Relaxed crystal structures

LiCrHP2O7 (P-1), relaxed in r2SCAN+U:
{"group": "P-1", "cell": {"a": 6.313, "b": 6.497, "c": 6.947, "alpha": 91.44, "beta": 97.82, "gamma": 110.15}, "sites": [["Li", "2i", 0.2129, 0.1422, 0.1386], ["Cr", "2i", 0.0993, 0.7139, 0.3514], ["H", "2i", 0.3573, 0.5136, 0.8373], ["P", "2i", 0.2243, 0.775, 0.8387], ["P", "2i", 0.3536, 0.1708, 0.6068], ["O", "2i", 0.0398, 0.6231, 0.686], ["O", "2i", 0.1317, 0.8554, 0.0015], ["O", "2i", 0.2235, 0.2852, 0.713], ["O", "2i", 0.2222, 0.053, 0.4111], ["O", "2i", 0.3807, 0.9796, 0.7432], ["O", "2i", 0.4055, 0.6638, 0.9096], ["O", "2i", 0.4057, 0.6816, 0.3987]]}

LiCrBO3(OH) (Cc), relaxed in r2SCAN+U:
{"group": "Cc", "cell": {"a": 5.108, "b": 7.944, "c": 5.937, "beta": 88.74}, "sites": [["Li", "4a", 0, 0.6552, 0.25], ["Cr", "4a", 0.0026, -0.0033, 0.0028], ["B", "4a", 0.003, 0.3536, 0.259], ["H", "4a", 0.2285, 0.251, 0.0095], ["O", "4a", 0.2406, 0.4662, 0.2584], ["O", "4a", 0.7646, 0.4642, 0.2494], ["O", "4a", 0.0245, 0.2486, 0.0506], ["O", "4a", 0.9875, 0.2483, 0.4566]]}

LiCrB2O4(OH)2 (C2/c), relaxed in r2SCAN+U:
{"group": "C2/c", "cell": {"a": 9.008, "b": 8.399, "c": 4.632, "beta": 102.12}, "sites": [["Li", "4e", 0, 0.3162, 0.25], ["Cr", "4e", 0, 0.9053, 0.25], ["B", "8f", 0.2941, 0.0702, 0.1928], ["O", "8f", 0.1269, 0.0799, 0.1432], ["O", "8f", 0.3576, 0.2286, 0.3319], ["O", "8f", 0.347, 0.0541, 0.9111], ["H", "8f", 0.2678, 0.2983, 0.2921]]}

LiCrB2O4F2 (C2/c), relaxed in r2SCAN+U:
{"group": "C2/c", "cell": {"a": 9.164, "b": 8.187, "c": 4.813, "beta": 108.02}, "sites": [["Li", "4e", 0, 0.3381, 0.25], ["Cr", "4e", 0, 0.9107, 0.25], ["B", "8f", 0.2865, 0.0612, 0.2475], ["O", "8f", 0.1244, 0.0843, 0.1585], ["F", "8f", 0.363, 0.2452, 0.3339], ["O", "8f", 0.3506, 0.0141, 1.0259]]}

LiCrHB2O6 (C2/c), relaxed in r2SCAN+U:
{"group": "C2/c", "cell": {"a": 8.679, "b": 8.384, "c": 4.538, "beta": 102.17}, "sites": [["Li", "4e", 0, 0.3397, 0.25], ["Cr", "4e", 0, 0.8858, 0.25], ["B", "8f", 0.3008, 0.0711, 0.2057], ["O", "8f", 0.1204, 0.0693, 0.1277], ["O", "8f", 0.3536, 0.2281, 0.3544], ["O", "8f", 0.3527, 0.0514, 0.9304], ["H", "4d", 0.25, 0.25, 0.5]]}

Li2Cr2B4O9(OH)3 (P1), relaxed in r2SCAN+U:
{"group": "P1", "cell": {"a": 6.182, "b": 6.05, "c": 4.621, "alpha": 99.7, "beta": 99.13, "gamma": 86.38}, "sites": [["Li", "1a", 0.68, 0.32, 0.25], ["Li", "1a", 0.3423, 0.6646, 0.763], ["Cr", "1a", 0.1078, 0.8746, 0.2687], ["Cr", "1a", 0.9163, 0.103, 0.7624], ["B", "1a", 0.2302, 0.3704, 0.2056], ["B", "1a", 0.7841, 0.6315, 0.815], ["B", "1a", 0.3749, 0.227, 0.7065], ["B", "1a", 0.6479, 0.7706, 0.3087], ["O", "1a", 0.059, 0.2012, 0.1544], ["O", "1a", 0.9635, 0.798, 0.8793], ["O", "1a", 0.2083, 0.0444, 0.6379], ["O", "1a", 0.8098, 0.9461, 0.3666], ["O", "1a", 0.1416, 0.5923, 0.3484], ["O", "1a", 0.8744, 0.4136, 0.6596], ["O", "1a", 0.5946, 0.1254, 0.8374], ["O", "1a", 0.4201, 0.8696, 0.1771], ["O", "1a", 0.3067, 0.3988, 0.931], ["O", "1a", 0.7056, 0.5933, 0.0798], ["O", "1a", 0.408, 0.2976, 0.4294], ["O", "1a", 0.611, 0.7094, 0.593], ["H", "1a", -0.0135, 0.4579, 0.5532], ["H", "1a", 0.5795, 0.9607, 0.7769], ["H", "1a", 0.4351, 0.0335, 0.2233]]}

LiCrHB2O6 (Cc), relaxed in r2SCAN+U:
{"group": "Cc", "cell": {"a": 8.952, "b": 8.377, "c": 4.637, "beta": 105.52}, "sites": [["Li", "4a", 0, 0.3674, 0.25], ["Cr", "4a", 0.9899, 0.8865, 0.2673], ["B", "4a", 0.2979, 0.0756, 0.21], ["B", "4a", 0.7054, 0.9313, 0.7862], ["O", "4a", 0.1223, 0.0718, 0.1318], ["O", "4a", 0.8769, 0.9278, 0.8662], ["O", "4a", 0.3608, 0.2349, 0.3312], ["O", "4a", 0.6371, 0.7687, 0.6565], ["O", "4a", 0.3518, 0.0385, 0.9528], ["O", "4a", 0.6474, 0.9581, 0.0406], ["H", "4a", 0.7104, 0.7232, 0.5578]]}

LiCrHB2O6 (P-1), relaxed in r2SCAN+U:
{"group": "P-1", "cell": {"a": 6.138, "b": 6.03, "c": 4.646, "alpha": 100.74, "beta": 100.41, "gamma": 85.61}, "sites": [["Li", "2i", 0.6843, 0.3369, 0.2499], ["Cr", "2i", 0.0992, 0.8752, 0.2556], ["B", "2i", 0.2215, 0.377, 0.1995], ["B", "2i", 0.3634, 0.2309, 0.701], ["O", "2i", 0.0448, 0.2008, 0.1315], ["O", "2i", 0.1957, 0.0526, 0.6261], ["O", "2i", 0.1321, 0.5992, 0.3317], ["O", "2i", 0.5894, 0.1238, 0.8301], ["O", "2i", 0.3032, 0.4013, 0.9328], ["O", "2i", 0.3965, 0.3002, 0.427], ["H", "2i", 0.5746, 0.9582, 0.7727]]}

LiCrHB2O6 (C2), relaxed in r2SCAN+U:
{"group": "C2", "cell": {"a": 8.898, "b": 8.307, "c": 4.626, "beta": 103.57}, "sites": [["Li", "2a", 0, 0.355, 0], ["Li", "2b", 0, 0.6591, 0.5], ["Cr", "2a", 0, 0.885, 0], ["Cr", "2b", 0, 0.1089, 0.5], ["B", "4c", 0.2915, 0.0842, 0.9486], ["B", "4c", 0.7042, 0.9432, 0.5498], ["O", "4c", 0.124, 0.0876, 0.8967], ["O", "4c", 0.8788, 0.9331, 0.6247], ["O", "4c", 0.3658, 0.2478, 0.0848], ["O", "4c", 0.6382, 0.785, 0.4077], ["O", "4c", 0.344, 0.0626, 0.6799], ["O", "4c", 0.6456, 0.9713, 0.8097], ["H", "4c", 0.7153, 0.7441, 0.3082]]}

Li2Cr2B4O9(OH)3 (P1), relaxed in r2SCANh:
{"group": "P1", "cell": {"a": 6.165, "b": 6.032, "c": 4.61, "alpha": 99.78, "beta": 99.25, "gamma": 86.27}, "sites": [["Li", "1a", 0.68, 0.32, 0.25], ["Li", "1a", 0.346, 0.6616, 0.763], ["Cr", "1a", 0.1095, 0.8736, 0.2689], ["Cr", "1a", 0.9179, 0.1009, 0.7634], ["B", "1a", 0.2319, 0.369, 0.2063], ["B", "1a", 0.7865, 0.6295, 0.8143], ["B", "1a", 0.3766, 0.2254, 0.7067], ["B", "1a", 0.65, 0.7692, 0.308], ["O", "1a", 0.0614, 0.1999, 0.1553], ["O", "1a", 0.9659, 0.7966, 0.8806], ["O", "1a", 0.2099, 0.0428, 0.6367], ["O", "1a", 0.8123, 0.9442, 0.3666], ["O", "1a", 0.143, 0.5939, 0.3469], ["O", "1a", 0.8766, 0.4113, 0.66], ["O", "1a", 0.5966, 0.1236, 0.8373], ["O", "1a", 0.4214, 0.8686, 0.1773], ["O", "1a", 0.3085, 0.397, 0.9321], ["O", "1a", 0.707, 0.5918, 0.0785], ["O", "1a", 0.4095, 0.2976, 0.4311], ["O", "1a", 0.6137, 0.7078, 0.592], ["H", "1a", 0.9878, 0.4541, 0.5525], ["H", "1a", 0.5816, 0.9591, 0.7772], ["H", "1a", 0.4366, 0.032, 0.2217]]}

Li2Cr2B4O9(OH)3 (P1), relaxed in r2SCAN+U:
{"group": "P1", "cell": {"a": 4.785, "b": 8.309, "c": 5.62, "alpha": 116.86, "beta": 101.68, "gamma": 88.85}, "sites": [["Li", "1a", 0, 0.5, 0.5], ["Li", "1a", 0.5021, -0.0208, 0.4734], ["Cr", "1a", 0.0718, -0.0517, -0.1251], ["Cr", "1a", 0.5684, 0.4541, -0.1429], ["B", "1a", 0.6107, 0.1767, 0.1145], ["B", "1a", 0.1306, 0.689, 0.1025], ["B", "1a", 0.518, 0.7177, 0.6399], ["B", "1a", 0.0122, 0.2106, 0.6399], ["O", "1a", 0.3337, 0.1605, 0.1317], ["O", "1a", 0.7967, 0.0521, 0.0845], ["O", "1a", 0.6908, 0.3545, 0.1472], ["O", "1a", 0.8408, 0.673, 0.126], ["O", "1a", 0.2971, 0.5559, 0.0866], ["O", "1a", 0.2196, 0.8425, 0.096], ["O", "1a", 0.8014, 0.7308, 0.6197], ["O", "1a", 0.3447, 0.8535, 0.6469], ["O", "1a", 0.4081, 0.5624, 0.6282], ["O", "1a", 0.3025, 0.22, 0.6037], ["O", "1a", 0.8557, 0.3477, 0.644], ["O", "1a", 0.9144, 0.0654, 0.6576], ["H", "1a", 0.5434, 0.4258, 0.2397], ["H", "1a", 0.3016, 0.2037, 0.4077], ["H", "1a", 0.8234, 0.7069, 0.318]]}

Li2Cr2B4O9(OH)3 (Pc), relaxed in r2SCAN+U:
{"group": "Pc", "cell": {"a": 8.955, "b": 8.414, "c": 4.617, "beta": 103.45}, "sites": [["Li", "2a", 0, 0.3587, 0.25], ["Li", "2a", 0.506, 0.8183, 0.2442], ["Cr", "2a", 0.9884, 0.8862, 0.2654], ["Cr", "2a", 0.5138, 0.4041, 0.2517], ["B", "2a", 0.2981, 0.0696, 0.1755], ["B", "2a", 0.2174, 0.4281, 0.7952], ["B", "2a", 0.8049, 0.5741, 0.2216], ["B", "2a", 0.7024, 0.9335, 0.8059], ["O", "2a", 0.1253, 0.0702, 0.1149], ["O", "2a", 0.3594, 0.2264, 0.3177], ["O", "2a", 0.3482, 0.0548, 0.8945], ["O", "2a", 0.3842, 0.4177, 0.8499], ["O", "2a", 0.1423, 0.2716, 0.6572], ["O", "2a", 0.1636, 0.4486, 0.0725], ["O", "2a", 0.636, 0.5819, 0.1568], ["O", "2a", 0.869, 0.7339, 0.3493], ["O", "2a", 0.8621, 0.5404, 0.9604], ["O", "2a", 0.8767, 0.9316, 0.8768], ["O", "2a", 0.6486, 0.7729, 0.6635], ["O", "2a", 0.6481, 0.9492, 0.0738], ["H", "2a", 0.2713, 0.2998, 0.2661], ["H", "2a", 0.2291, 0.1966, 0.6892], ["H", "2a", 0.7268, 0.743, 0.5554]]}
